Relaxed structures from a DFT study of these cases:
- MoCl5 adsorbed on a full inhibitor layer of 3-hexyne (bound by hexyne + H* → C6H11*; 2.5 per nm²) on amorphous HfO2 with 6.7 OH per nm²
- the reaction O-H* + MoCl5 → O-MoCl4* + HCl at a full inhibitor layer of 3-hexyne (bound by hexyne + H* → C6H11*; 2.5 per nm²) on amorphous HfO2 with 6.7 OH per nm²
- the reaction MoCl5 → MoCl4* + Cl* at a full inhibitor layer of 3-hexyne (bound by hexyne + H* → C6H11*; 2.5 per nm²) on amorphous HfO2 with 6.7 OH per nm²
- the reaction O-[C6H11]* + MoCl5 → O-MoCl4* + [C6H11]Cl at a full inhibitor layer of 3-hexyne (bound by hexyne + H* → C6H11*; 2.5 per nm²) on amorphous HfO2 with 6.7 OH per nm²
- MoCl5 adsorbed on a full inhibitor layer of 3-hexyne (bound by hexyne + H* → C6H11*; 2.5 per nm²), less one molecule per cell, on amorphous HfO2 with 6.7 OH per nm²
- the reaction O-H* + MoCl5 → O-MoCl4* + HCl at a full inhibitor layer of 3-hexyne (bound by hexyne + H* → C6H11*; 2.5 per nm²), less one molecule per cell, on amorphous HfO2 with 6.7 OH per nm²
- the reaction O-[C6H11]* + MoCl5 → O-MoCl4* + [C6H11]Cl at a full inhibitor layer of 3-hexyne (bound by hexyne + H* → C6H11*; 2.5 per nm²), less one molecule per cell, on amorphous HfO2 with 6.7 OH per nm²

They can include metastable forms and reference structures, such as a clean host or a free molecule. Learned potentials proposed many of the starting structures, and made any amorphous part.

A slab (C18Cl5H44Hf28MoO63, net moment 1 μB), relaxed in r2SCAN+rVV10 with the first 49 atoms held:
159
Lattice="11.0452 0 0 -0.3012 10.8186 0 0 0 32.5" pbc="T T F"
H 3.936 6.808 6
O 4.147 7.473 6.655
H 0.503 1.544 7.021
H 2.618 3.776 7.005
O 1.034 0.885 7.479
O 1.971 3.436 7.627
H 6.892 8.544 7.691
O 1.544 9.102 7.869
O 9.528 8.735 8.066
Hf 3.057 7.979 8.209
H 4.377 10.627 8.22
O 2.018 6.307 8.3
O 4.565 9.685 8.312
O 6.901 8.257 8.61
Hf -0.088 9.996 8.559
O 10.165 4.413 8.75
Hf 2.333 1.742 8.914
O 4.261 1.958 8.916
Hf 1.026 4.792 8.981
H 6.879 6.044 8.958
O 9.872 0.572 9.287
O 6.962 5.309 9.578
O 7.571 2.533 9.751
Hf 8.725 8.243 9.782
O 1.72 0.124 9.932
Hf 5.617 9.168 10.042
O 1.548 3.061 10.13
Hf 8.717 4.309 10.109
O 3.958 7.954 10.117
Hf 5.618 2.347 10.356
O 9.403 6.454 10.389
O 10.53 9.066 10.431
O 5.564 0.263 10.567
Hf 8.797 1.012 10.78
O 7.66 9.826 10.836
O 0.983 5.385 10.872
O 5.046 4.194 10.951
O 6.887 7.56 10.973
O 9.74 2.813 11.216
Hf 6.206 5.764 11.69
O 1.466 8.172 11.661
Hf 0.733 10.249 11.7
Hf -0.152 6.857 11.828
Hf 0.517 3.438 11.92
O 7.726 4.499 11.956
O 4.279 2.079 12.061
O 6.846 1.814 12.203
Hf 3.387 7.977 12.179
O 5.192 9.052 12.168
O 9.985 0.182 12.246
O 1.01 1.5 12.359
O 4.178 6.129 12.364
Hf 5.179 0.31 12.645
O 10.281 5.039 12.594
O 2.786 10.19 12.571
Hf 4.035 3.932 12.822
O 9.406 8.122 12.814
Hf 7.378 8.68 12.76
O 2.061 4.046 13.167
O 6.784 6.877 13.478
O 6.718 10.458 13.485
Hf 7.462 3.171 13.582
O 5.789 4.35 13.633
O 0.444 9.914 13.738
O 0.409 6.867 13.9
Hf 10.77 1.069 13.982
O -0.056 3.149 14.211
O 2.994 8.096 14.24
O 8.841 1.763 14.262
O 4.485 0.063 14.541
Hf 10.254 5.143 14.578
O 3.829 2.739 14.716
O 8.288 4.719 14.844
Hf 10.14 8.629 14.756
Hf 2.266 10.096 14.753
O 6.475 1.9 14.938
O 7.895 8.749 14.911
H 5.702 5.025 14.983
Hf 7.863 0.196 15.149
O 1.531 1.219 15.101
Hf 1.874 3.307 15.108
O 3.204 5.146 15.249
Hf 7.492 6.69 15.415
Hf 1.888 6.854 15.38
O 9.582 10.545 15.365
O 9.525 6.832 15.564
O 0.785 5.029 15.816
O 5.79 5.518 15.884
O 0.976 8.623 15.868
Hf 4.814 1.492 15.952
O 6.505 0.209 16.727
H 7.88 3.023 16.665
O 3.117 10.775 16.668
H 9.507 2.439 16.886
Hf 4.138 4.966 16.941
O 2.733 3.31 17.148
O 3.208 6.869 17.058
O 5.307 3.193 17.24
H 0.589 0.453 17.284
O 7.207 7.276 17.3
H 6.128 10.242 17.316
H 2.854 0.092 17.438
C 8.622 2.787 17.428
H 6.246 3.313 17.431
H 0.39 2.929 17.637
H 9.242 4.845 17.64
H 9.889 7.773 17.606
H 9.481 9.5 17.68
H 3.082 7.452 17.827
H 8.249 1.963 18.044
H 5.131 8.569 18.04
C 0.441 0.857 18.286
C 2.372 2.537 18.257
C 8.937 4.012 18.284
C 7.152 8.138 18.323
C 9.645 8.596 18.274
C 0.895 2.311 18.386
H 10.422 0.777 18.517
C 6.019 8.814 18.62
H 7.181 5.288 18.783
H 9.798 3.806 18.918
H 10.521 8.767 18.902
H 0.967 0.222 19
H 4.323 2.325 18.977
Cl 0.643 5.873 19.003
C 3.28 2.071 19.124
C 7.786 4.458 19.137
O 3.787 5.249 19.126
C 8.42 8.263 19.118
H 0.588 2.723 19.354
H 4.992 10.43 19.532
H 8.587 7.307 19.631
C 5.889 9.833 19.726
H 6.728 10.541 19.68
Cl 2.574 8.204 19.805
H 8.284 9.012 19.898
H 3.019 0.185 20.107
Mo 2.611 5.881 20.221
C 2.979 1.256 20.348
H 8.943 2.361 20.293
C 7.511 3.918 20.325
H 1.96 1.445 20.699
C 8.242 2.806 21.005
H 4.997 1.356 21.13
C 5.802 9.254 21.139
H 7.521 2.026 21.273
Cl 6.204 4.583 21.269
H 4.908 8.645 21.254
Cl 1.627 4.193 21.447
H 6.661 8.618 21.359
C 3.974 1.533 21.471
H 3.914 2.568 21.806
H 5.768 10.051 21.885
H 9.719 4.042 22.004
Cl 3.628 6.45 22.201
H 3.787 0.882 22.326
C 8.994 3.266 22.255
H 9.531 2.43 22.705
H 8.303 3.667 22.996

A slab (C12Cl4H33Hf28MoO63, net moment 1 μB), relaxed in r2SCAN+rVV10 with the first 49 atoms held:
141
Lattice="11.0452 0 0 -0.3012 10.8186 0 0 0 32.5" pbc="T T F"
H 3.936 6.808 6
O 4.147 7.473 6.655
H 0.503 1.544 7.021
H 2.618 3.776 7.005
O 1.034 0.885 7.479
O 1.971 3.436 7.627
H 6.892 8.544 7.691
O 1.544 9.102 7.869
O 9.528 8.735 8.066
Hf 3.057 7.979 8.209
H 4.377 10.627 8.22
O 2.018 6.307 8.3
O 4.565 9.685 8.312
O 6.901 8.257 8.61
Hf -0.088 9.996 8.559
O 10.165 4.413 8.75
Hf 2.333 1.742 8.914
O 4.261 1.958 8.916
Hf 1.026 4.792 8.981
H 6.879 6.044 8.958
O 9.872 0.572 9.287
O 6.962 5.309 9.578
O 7.571 2.533 9.751
Hf 8.725 8.243 9.782
O 1.72 0.124 9.932
Hf 5.617 9.168 10.042
O 1.548 3.061 10.13
Hf 8.717 4.309 10.109
O 3.958 7.954 10.117
Hf 5.618 2.347 10.356
O 9.403 6.454 10.389
O 10.53 9.066 10.431
O 5.564 0.263 10.567
Hf 8.797 1.012 10.78
O 7.66 9.826 10.836
O 0.983 5.385 10.872
O 5.046 4.194 10.951
O 6.887 7.56 10.973
O 9.74 2.813 11.216
Hf 6.206 5.764 11.69
O 1.466 8.172 11.661
Hf 0.733 10.249 11.7
Hf -0.152 6.857 11.828
Hf 0.517 3.438 11.92
O 7.726 4.499 11.956
O 4.279 2.079 12.061
O 6.846 1.814 12.203
Hf 3.387 7.977 12.179
O 5.192 9.052 12.168
O 9.976 0.184 12.252
O 1.007 1.496 12.355
O 4.18 6.131 12.36
Hf 5.177 0.309 12.644
O 10.279 5.043 12.596
O 2.786 10.192 12.573
Hf 4.037 3.934 12.817
O 9.404 8.124 12.813
Hf 7.375 8.679 12.761
O 2.064 4.046 13.15
O 6.789 6.873 13.478
O 6.716 10.46 13.487
Hf 7.464 3.167 13.59
O 5.793 4.351 13.628
O 0.443 9.912 13.736
O 0.407 6.871 13.901
Hf 10.765 1.066 13.983
O -0.056 3.148 14.194
O 2.991 8.097 14.238
O 8.842 1.767 14.297
O 4.49 0.061 14.546
Hf 10.251 5.143 14.58
O 3.832 2.741 14.698
Hf 10.138 8.627 14.754
Hf 2.262 10.097 14.753
O 8.29 4.705 14.866
H 5.705 5.027 14.948
O 7.89 8.746 14.913
O 6.476 1.909 14.951
O 1.532 1.217 15.088
Hf 1.87 3.305 15.083
Hf 7.858 0.188 15.156
O 3.201 5.152 15.219
Hf 7.492 6.689 15.423
Hf 1.885 6.857 15.381
O 9.579 10.537 15.361
O 9.524 6.832 15.566
O 0.791 5.024 15.801
Hf 4.799 1.499 15.948
O 5.787 5.511 15.86
O 0.98 8.629 15.866
O 6.513 0.227 16.742
O 3.104 10.795 16.673
Hf 4.14 4.953 16.905
O 3.229 6.864 17.048
O 2.747 3.268 17.1
H 6.302 3.381 17.109
O 5.359 3.205 17.216
H 0.437 0.604 17.265
O 7.18 7.269 17.298
H 6.141 10.27 17.342
H 2.822 0.15 17.423
H 0.332 3.143 17.523
H 9.877 7.948 17.528
H 3.111 7.436 17.824
H 9.416 9.638 17.829
H 5.147 8.611 18.071
C 0.184 1.087 18.209
C 2.259 2.574 18.212
H 10.14 1.124 18.284
C 0.76 2.499 18.299
C 7.155 8.115 18.337
C 9.625 8.675 18.299
C 6.045 8.82 18.651
H 4.18 2.182 18.912
Cl 0.682 5.901 18.936
H 10.512 8.789 18.923
H 0.541 0.457 19.024
C 3.117 2.03 19.084
O 3.771 5.147 19.066
C 8.434 8.19 19.12
H 0.451 2.959 19.244
H 8.648 7.186 19.503
H 5.092 10.479 19.564
H 6.827 10.498 19.734
C 5.955 9.835 19.766
Cl 2.645 8.134 19.916
H 8.29 8.833 19.987
H 2.738 0.196 20.12
Mo 2.647 5.812 20.198
C 2.763 1.275 20.329
H 1.757 1.541 20.664
H 4.778 1.245 21.129
C 5.82 9.262 21.178
H 4.889 8.711 21.29
C 3.772 1.526 21.447
H 6.635 8.573 21.405
Cl 1.511 4.279 21.481
H 3.791 2.579 21.732
H 5.836 10.061 21.922
Cl 3.94 6.173 22.067
H 3.526 0.938 22.332

A slab (C12Cl5H34Hf28MoO63, net moment 1 μB), relaxed in r2SCAN+rVV10 with the first 49 atoms held:
143
Lattice="11.0452 0 0 -0.3012 10.8186 0 0 0 30" pbc="T T F"
H 3.936 6.808 6
O 4.147 7.473 6.655
H 0.503 1.544 7.021
H 2.618 3.776 7.005
O 1.034 0.885 7.479
O 1.971 3.436 7.627
H 6.892 8.544 7.691
O 1.544 9.102 7.87
O 9.528 8.735 8.066
Hf 3.057 7.979 8.209
H 4.377 10.627 8.22
O 2.018 6.307 8.3
O 4.565 9.685 8.312
O 6.901 8.257 8.61
Hf -0.088 9.996 8.559
O 10.165 4.413 8.75
Hf 2.333 1.742 8.914
O 4.261 1.958 8.916
Hf 1.026 4.792 8.981
H 6.879 6.044 8.958
O 9.872 0.572 9.287
O 6.962 5.309 9.578
O 7.571 2.533 9.751
Hf 8.725 8.243 9.782
O 1.72 0.124 9.932
Hf 5.617 9.168 10.042
O 1.548 3.061 10.13
Hf 8.717 4.309 10.109
O 3.958 7.954 10.117
Hf 5.618 2.347 10.356
O 9.403 6.454 10.389
O 10.53 9.066 10.431
O 5.564 0.263 10.567
Hf 8.797 1.012 10.78
O 7.66 9.826 10.836
O 0.983 5.385 10.872
O 5.046 4.194 10.951
O 6.887 7.56 10.973
O 9.74 2.813 11.216
Hf 6.206 5.764 11.69
O 1.466 8.172 11.661
Hf 0.733 10.249 11.7
Hf -0.152 6.857 11.828
Hf 0.517 3.438 11.92
O 7.726 4.499 11.956
O 4.279 2.079 12.061
O 6.846 1.814 12.203
Hf 3.387 7.977 12.179
O 5.192 9.052 12.168
O 9.954 0.164 12.26
O 0.978 1.47 12.33
O 4.169 6.111 12.327
O 2.8 10.175 12.548
Hf 5.167 0.303 12.633
O 10.289 5.041 12.587
Hf 4.024 4.005 12.77
O 9.399 8.099 12.806
Hf 7.374 8.681 12.768
O 2.089 3.85 13.172
O 6.747 6.864 13.476
O 6.692 10.45 13.52
Hf 7.475 3.12 13.609
O 5.77 4.258 13.617
O 0.452 9.901 13.728
O 0.41 6.864 13.892
Hf 10.771 1.048 13.98
O -0.081 3.141 14.167
O 3.045 8.118 14.242
O 8.847 1.722 14.264
O 4.431 0.188 14.512
Hf 10.24 5.131 14.57
O 8.284 4.698 14.809
Hf 10.163 8.595 14.752
Hf 2.265 10.092 14.756
H 5.789 4.885 14.895
O 7.904 8.724 14.891
O 1.575 1.216 15.046
O 3.232 5.208 14.976
O 6.532 1.894 15.072
Hf 1.817 3.271 15.138
Hf 7.908 0.146 15.171
O 3.866 2.885 15.298
Hf 1.93 6.822 15.348
Hf 7.48 6.642 15.398
O 9.609 10.503 15.356
O 9.506 6.812 15.58
O 0.796 5.052 15.756
O 5.872 5.307 15.843
O 0.996 8.601 15.843
Hf 4.92 1.319 16.105
Hf 4.165 4.646 16.69
O 3.155 10.656 16.665
O 6.584 0.044 16.783
O 3.001 6.427 17.128
O 7.079 7.274 17.229
O 2.236 3.672 17.321
Cl 10.452 2.625 17.437
H 1.647 4.458 17.369
H 6.229 10.086 17.389
H 2.552 10.763 17.431
H 9.649 8.547 17.492
O 4.896 2.797 17.619
H 7.072 4.314 17.938
H 2.894 6.715 18.041
H 5.049 8.537 18.144
C 7.058 7.993 18.35
H 4.597 2.708 18.542
C 9.414 8.886 18.502
H 9.089 9.928 18.452
O 4.874 5.419 18.573
C 5.952 8.667 18.741
Cl 1.459 0.508 18.82
H 7.629 1.893 18.91
C 6.963 4.485 19.005
H 4.938 0.285 19.15
Mo 1.095 2.859 19.117
H 8.719 6.954 19.143
C 8.346 7.985 19.123
H 10.342 8.855 19.073
Cl 0.648 5.2 19.353
C 5.791 5.187 19.41
H 8.93 3.945 19.538
C 7.581 2.304 19.92
C 7.909 3.816 19.909
H 3.699 9.806 19.871
C 5.854 9.511 19.986
C 4.613 10.394 19.982
H 6.745 10.139 20.092
Cl 3.2 2.948 20.195
H 8.163 8.288 20.156
H 6.579 2.127 20.316
H 4.207 7.25 20.404
H 8.307 1.781 20.542
H 3.437 5.724 20.849
C 5.597 5.651 20.819
H 4.824 0.155 20.901
H 7.869 4.213 20.924
H 5.832 8.878 20.884
Cl 10.939 2.422 20.998
H 6.462 6.274 21.082
C 4.286 6.377 21.054
H 5.679 4.769 21.467
H 4.221 6.714 22.088

A slab (C12Cl5H34Hf28MoO63, net moment 1 μB), relaxed in r2SCAN+rVV10 with the first 49 atoms held:
143
Lattice="11.0452 0 0 -0.3012 10.8186 0 0 0 30" pbc="T T F"
H 3.936 6.808 6
O 4.147 7.473 6.655
H 0.503 1.544 7.021
H 2.618 3.776 7.005
O 1.034 0.885 7.479
O 1.971 3.436 7.627
H 6.892 8.544 7.691
O 1.544 9.102 7.87
O 9.528 8.735 8.066
Hf 3.057 7.979 8.209
H 4.377 10.627 8.22
O 2.018 6.307 8.3
O 4.565 9.685 8.312
O 6.901 8.257 8.61
Hf -0.088 9.996 8.559
O 10.165 4.413 8.75
Hf 2.333 1.742 8.914
O 4.261 1.958 8.916
Hf 1.026 4.792 8.981
H 6.879 6.044 8.958
O 9.872 0.572 9.287
O 6.962 5.309 9.578
O 7.571 2.533 9.751
Hf 8.725 8.243 9.782
O 1.72 0.124 9.932
Hf 5.617 9.168 10.042
O 1.548 3.061 10.13
Hf 8.717 4.309 10.109
O 3.958 7.954 10.117
Hf 5.618 2.347 10.356
O 9.403 6.454 10.389
O 10.53 9.066 10.431
O 5.564 0.263 10.567
Hf 8.797 1.012 10.78
O 7.66 9.826 10.836
O 0.983 5.385 10.872
O 5.046 4.194 10.951
O 6.887 7.56 10.973
O 9.74 2.813 11.216
Hf 6.206 5.764 11.69
O 1.466 8.172 11.661
Hf 0.733 10.249 11.7
Hf -0.152 6.857 11.828
Hf 0.517 3.438 11.92
O 7.726 4.499 11.956
O 4.279 2.079 12.061
O 6.846 1.814 12.203
Hf 3.387 7.977 12.179
O 5.192 9.052 12.168
O 9.954 0.162 12.26
O 0.978 1.47 12.331
O 4.171 6.111 12.329
O 2.799 10.172 12.547
Hf 5.168 0.304 12.632
O 10.29 5.041 12.591
Hf 4.027 4.005 12.773
O 9.402 8.097 12.804
Hf 7.377 8.685 12.763
O 2.091 3.852 13.166
O 6.748 6.867 13.478
O 6.694 10.452 13.514
Hf 7.477 3.122 13.61
O 5.773 4.261 13.622
O 0.454 9.9 13.73
O 0.408 6.864 13.897
Hf 10.773 1.048 13.981
O -0.08 3.142 14.169
O 3.045 8.115 14.245
O 8.85 1.723 14.261
O 4.428 0.186 14.507
Hf 10.237 5.134 14.575
O 8.281 4.704 14.809
Hf 10.165 8.595 14.753
Hf 2.266 10.091 14.757
H 5.793 4.888 14.907
O 7.911 8.732 14.877
O 1.575 1.217 15.047
O 3.23 5.204 14.975
O 6.538 1.892 15.068
Hf 1.817 3.272 15.132
Hf 7.911 0.144 15.166
O 3.869 2.884 15.29
Hf 7.473 6.658 15.396
Hf 1.928 6.818 15.35
O 9.613 10.503 15.361
O 9.502 6.817 15.59
O 0.794 5.049 15.76
O 0.996 8.599 15.847
O 5.87 5.313 15.855
Hf 4.925 1.318 16.096
Hf 4.164 4.632 16.687
O 3.16 10.661 16.67
O 6.566 0.013 16.75
O 2.994 6.408 17.133
O 7.038 7.353 17.193
O 2.236 3.634 17.314
H 6.143 10.043 17.328
H 1.651 4.419 17.391
H 2.542 10.76 17.425
Cl 10.398 2.661 17.474
O 4.937 2.801 17.601
H 4.771 8.354 17.741
H 9.443 8.439 17.752
H 7.113 4.447 18.026
H 2.872 6.675 18.05
C 6.746 8.026 18.308
H 8.763 9.958 18.371
H 4.636 2.701 18.523
C 5.51 8.532 18.521
O 4.804 5.348 18.617
C 9.067 8.943 18.644
Cl 1.343 0.414 18.719
H 5.292 0.47 19.118
Mo 1.097 2.771 19.106
C 6.982 4.658 19.084
C 7.905 8.153 19.253
H 9.896 9.029 19.345
H 7.784 2.1 19.352
Cl 0.747 5.115 19.435
C 5.724 5.206 19.469
H 8.26 7.143 19.493
H 8.99 4.24 19.634
H 3.955 9.152 19.827
C 5.045 9.219 19.78
H 6.524 10.809 19.847
C 5.441 10.687 19.911
C 7.98 4.155 20.041
Cl 3.227 2.705 20.143
H 7.58 8.619 20.185
C 7.653 2.663 20.277
H 3.804 6.948 20.488
H 6.622 2.536 20.613
H 5.418 8.684 20.66
H 5.399 0.281 20.862
C 5.457 5.612 20.884
Cl -0.055 2.318 21.014
H 8.324 2.253 21.03
H 7.949 4.695 20.989
H 3.316 5.324 20.959
C 4.047 6.11 21.14
H 6.209 6.368 21.148
H 5.692 4.753 21.524
H 3.949 6.446 22.172

A slab (C12Cl5H34Hf28MoO63, net moment 3 μB), relaxed in r2SCAN+rVV10 with the first 49 atoms held:
143
Lattice="11.0452 0 0 -0.3012 10.8186 0 0 0 30" pbc="T T F"
H 3.936 6.808 6
O 4.147 7.473 6.655
H 0.503 1.544 7.021
H 2.618 3.776 7.005
O 1.034 0.885 7.479
O 1.971 3.436 7.627
H 6.892 8.544 7.691
O 1.544 9.102 7.87
O 9.528 8.735 8.066
Hf 3.057 7.979 8.209
H 4.377 10.627 8.22
O 2.018 6.307 8.3
O 4.565 9.685 8.312
O 6.901 8.257 8.61
Hf -0.088 9.996 8.559
O 10.165 4.413 8.75
Hf 2.333 1.742 8.914
O 4.261 1.958 8.916
Hf 1.026 4.792 8.981
H 6.879 6.044 8.958
O 9.872 0.572 9.287
O 6.962 5.309 9.578
O 7.571 2.533 9.751
Hf 8.725 8.243 9.782
O 1.72 0.124 9.932
Hf 5.617 9.168 10.042
O 1.548 3.061 10.13
Hf 8.717 4.309 10.109
O 3.958 7.954 10.117
Hf 5.618 2.347 10.356
O 9.403 6.454 10.389
O 10.53 9.066 10.431
O 5.564 0.263 10.567
Hf 8.797 1.012 10.78
O 7.66 9.826 10.836
O 0.983 5.385 10.872
O 5.046 4.194 10.951
O 6.887 7.56 10.973
O 9.74 2.813 11.216
Hf 6.206 5.764 11.69
O 1.466 8.172 11.661
Hf 0.733 10.249 11.7
Hf -0.152 6.857 11.828
Hf 0.517 3.438 11.92
O 7.726 4.499 11.956
O 4.279 2.079 12.061
O 6.846 1.814 12.203
Hf 3.387 7.977 12.179
O 5.192 9.052 12.168
O 9.953 0.163 12.261
O 0.977 1.471 12.331
O 4.169 6.11 12.328
O 2.799 10.173 12.546
Hf 5.165 0.303 12.632
O 10.289 5.041 12.589
Hf 4.025 4.004 12.771
O 9.4 8.097 12.803
Hf 7.375 8.685 12.764
O 2.089 3.853 13.173
O 6.744 6.868 13.472
O 6.69 10.452 13.517
Hf 7.475 3.119 13.61
O 5.771 4.259 13.618
O 0.453 9.901 13.729
O 0.41 6.863 13.895
Hf 10.772 1.048 13.982
O -0.081 3.142 14.17
O 3.04 8.118 14.244
O 8.847 1.721 14.265
O 4.426 0.191 14.509
Hf 10.242 5.131 14.572
O 8.287 4.697 14.81
Hf 10.165 8.594 14.75
Hf 2.265 10.093 14.759
H 5.791 4.885 14.902
O 7.906 8.729 14.881
O 1.574 1.217 15.046
O 3.232 5.211 14.983
O 6.533 1.891 15.07
Hf 1.817 3.273 15.142
Hf 7.905 0.146 15.17
O 3.868 2.887 15.295
Hf 7.478 6.646 15.387
Hf 1.928 6.821 15.354
O 9.609 10.502 15.361
O 9.503 6.816 15.583
O 0.793 5.05 15.763
O 5.874 5.31 15.847
O 0.99 8.6 15.848
Hf 4.918 1.32 16.103
Hf 4.167 4.647 16.695
O 3.152 10.664 16.666
O 6.567 0.028 16.77
O 2.99 6.417 17.142
O 7.05 7.315 17.201
O 2.248 3.643 17.323
H 1.661 4.425 17.41
H 6.19 10.067 17.369
H 2.545 10.753 17.432
Cl 10.457 2.63 17.453
H 8.974 9.077 17.546
O 4.931 2.808 17.607
H 7.106 4.391 17.939
H 2.862 6.691 18.056
C 7.146 8.215 18.189
H 9.482 6.724 18.272
H 4.636 2.706 18.53
H 5.097 8.178 18.498
C 8.546 8.677 18.475
O 4.866 5.409 18.591
Cl 1.387 0.403 18.779
C 6.032 8.622 18.838
H 7.644 1.949 19.009
C 6.994 4.555 19.007
C 9.443 7.55 18.983
H 5.163 0.365 19.139
Mo 1.116 2.769 19.125
H 10.462 7.91 19.128
H 8.543 9.504 19.186
C 5.794 5.203 19.421
H 8.971 4.011 19.522
Cl 0.767 5.108 19.454
H 3.817 9.937 19.809
C 7.956 3.914 19.916
H 9.085 7.161 19.94
C 7.595 2.41 19.997
C 5.948 9.527 20.03
C 4.754 10.476 19.965
Cl 3.238 2.787 20.167
H 6.87 10.101 20.154
H 6.586 2.273 20.39
H 4.152 7.21 20.503
H 8.303 1.904 20.652
C 5.585 5.625 20.841
H 4.951 0.239 20.882
H 7.937 4.352 20.914
H 3.423 5.641 20.85
H 5.852 8.921 20.942
Cl 10.962 2.317 21.002
C 4.252 6.302 21.1
H 6.431 6.265 21.124
H 5.692 4.726 21.462
H 4.169 6.578 22.15

A slab (C12H34Hf28O63), relaxed in r2SCAN+rVV10 with the first 49 atoms held:
137
Lattice="11.0452 0 0 -0.3012 10.8186 0 0 0 30" pbc="T T F"
H 3.936 6.808 6
O 4.147 7.473 6.655
H 0.503 1.544 7.021
H 2.618 3.776 7.005
O 1.034 0.885 7.479
O 1.971 3.436 7.627
H 6.892 8.544 7.691
O 1.544 9.102 7.87
O 9.528 8.735 8.066
Hf 3.057 7.979 8.209
H 4.377 10.627 8.22
O 2.018 6.307 8.3
O 4.565 9.685 8.312
O 6.901 8.257 8.61
Hf -0.088 9.996 8.559
O 10.165 4.413 8.75
Hf 2.333 1.742 8.914
O 4.261 1.958 8.916
Hf 1.026 4.792 8.981
H 6.879 6.044 8.958
O 9.872 0.572 9.287
O 6.962 5.309 9.578
O 7.571 2.533 9.751
Hf 8.725 8.243 9.782
O 1.72 0.124 9.932
Hf 5.617 9.168 10.042
O 1.548 3.061 10.13
Hf 8.717 4.309 10.109
O 3.958 7.954 10.117
Hf 5.618 2.347 10.356
O 9.403 6.454 10.389
O 10.53 9.066 10.431
O 5.564 0.263 10.567
Hf 8.797 1.012 10.78
O 7.66 9.826 10.836
O 0.983 5.385 10.872
O 5.046 4.194 10.951
O 6.887 7.56 10.973
O 9.74 2.813 11.216
Hf 6.206 5.764 11.69
O 1.466 8.172 11.661
Hf 0.733 10.249 11.7
Hf -0.152 6.857 11.828
Hf 0.517 3.438 11.92
O 7.726 4.499 11.956
O 4.279 2.079 12.061
O 6.846 1.814 12.203
Hf 3.387 7.977 12.179
O 5.192 9.052 12.168
O 9.95 0.167 12.268
O 0.977 1.477 12.337
O 4.173 6.116 12.329
O 2.79 10.177 12.549
Hf 5.167 0.303 12.638
O 10.292 5.04 12.593
Hf 4.025 3.998 12.771
O 9.412 8.095 12.799
Hf 7.387 8.694 12.751
O 2.083 3.884 13.149
O 6.759 6.88 13.47
O 6.698 10.458 13.497
Hf 7.477 3.131 13.601
O 5.782 4.275 13.586
O 0.446 9.905 13.729
O 0.408 6.862 13.918
Hf 10.783 1.063 13.989
O -0.076 3.155 14.217
O 8.857 1.736 14.284
O 3.014 8.106 14.25
O 4.443 0.11 14.527
Hf 10.233 5.152 14.579
O 8.279 4.708 14.825
H 5.741 4.96 14.849
Hf 10.16 8.602 14.754
Hf 2.25 10.079 14.754
O 7.933 8.759 14.852
O 6.526 1.877 15.02
O 3.179 5.208 15.004
O 1.566 1.228 15.064
Hf 1.852 3.325 15.143
Hf 7.908 0.145 15.156
O 3.895 2.878 15.214
Hf 7.448 6.673 15.39
Hf 1.93 6.798 15.388
O 9.621 10.524 15.391
O 9.486 6.832 15.604
O 0.741 5.042 15.832
O 5.821 5.391 15.778
O 0.99 8.621 15.867
Hf 4.914 1.35 16.056
O 3.105 10.708 16.691
O 6.585 0.068 16.773
Hf 4.195 4.646 16.77
O 6.954 7.497 17.117
O 2.363 3.556 17.221
O 2.995 6.423 17.197
H 9.113 2.939 17.258
H 7.197 4.412 17.429
H 6.176 10.118 17.38
H 2.51 10.801 17.44
O 5.039 2.801 17.549
H 1.683 4.115 17.616
H 9.486 8.297 17.618
H 4.789 8.542 17.918
H 3.225 6.911 17.992
H 5.771 2.996 18.168
C 9.038 2.722 18.329
C 6.78 8.072 18.3
H 8.94 9.825 18.329
H 8.343 1.885 18.442
C 7.24 4.44 18.516
O 5.055 5.324 18.492
C 9.187 8.783 18.547
C 5.599 8.639 18.641
H 10.021 2.399 18.678
H 9.308 4.739 19.002
C 8.539 3.957 19.086
C 6.158 4.955 19.153
C 8.002 8.047 19.175
H 10.051 8.774 19.213
H 4.857 0.363 19.256
H 8.267 6.994 19.322
H 3.285 9.966 19.419
C 4.203 10.349 19.871
C 5.252 9.244 19.971
H 8.453 3.728 20.151
H 7.775 8.459 20.158
H 6.143 9.643 20.461
C 6.058 5.157 20.636
H 4.863 8.466 20.645
H 3.967 4.619 20.795
H 5.885 6.225 20.806
H 3.95 10.743 20.856
H 5.074 3.282 21.097
H 7.004 4.907 21.118
C 4.917 4.352 21.254
H 4.844 4.532 22.328
